Relaxed crystal structures

Mg2TiO4 (Imma), relaxed in r2SCAN:
{"group": "Imma", "cell": {"a": 5.932, "b": 5.97, "c": 8.462}, "sites": [["Mg", "4e", 0, 0.25, 0.136], ["Mg", "4d", 0.25, 0.25, 0.75], ["Ti", "4b", 0, 0, 0.5], ["O", "8h", 0, 0.9853, 0.2728], ["O", "8i", 0.2753, 0.25, 0.9979]]}

In2TiO5 (C2/m), relaxed in r2SCAN:
{"group": "C2/m", "cell": {"a": 15.789, "b": 3.502, "c": 7.283, "beta": 108.05}, "sites": [["In", "2a", 0, 0, 0], ["In", "2c", 0, 0, 0.5], ["In", "4i", 0.3327, 0, 0.1645], ["Ti", "4i", 0.3269, 0, 0.6552], ["O", "4i", 0.4054, 0, 0.4839], ["O", "4i", 0.9266, 0, 0.1968], ["O", "4i", 0.7469, 0, 0.1508], ["O", "4i", 0.4237, 0, 0.8656], ["O", "4i", 0.7919, 0, 0.6063]]}

Sc2TiO5 (C2/m), relaxed in r2SCAN:
{"group": "C2/m", "cell": {"a": 15.3, "b": 3.436, "c": 7.107, "beta": 105.14}, "sites": [["Sc", "2a", 0, 0, 0], ["Sc", "2c", 0, 0, 0.5], ["Sc", "4i", 0.3368, 0, 0.1352], ["Ti", "4i", 0.3253, 0, 0.6609], ["O", "4i", 0.4111, 0, 0.5119], ["O", "4i", 0.9344, 0, 0.2111], ["O", "4i", 0.7581, 0, 0.144], ["O", "4i", 0.4138, 0, 0.9012], ["O", "4i", 0.7835, 0, 0.616]]}

La2Ti2O7 (Fd-3m), relaxed in LDA:
{"group": "Fd-3m", "origin": 2, "cell": {"a": 10.281}, "sites": [["La", "16d", 0.5, 0.5, 0.5], ["Ti", "16c", 0, 0, 0], ["O", "48f", 0.323, 0.125, 0.125], ["O", "8b", 0.375, 0.375, 0.375]]}

Ac2Ti2O7 (Fd-3m), relaxed in r2SCAN:
{"group": "Fd-3m", "origin": 2, "cell": {"a": 10.633}, "sites": [["Ac", "16d", 0.5, 0.5, 0.5], ["Ti", "16c", 0, 0, 0], ["O", "48f", 0.3184, 0.125, 0.125], ["O", "8b", 0.375, 0.375, 0.375]]}
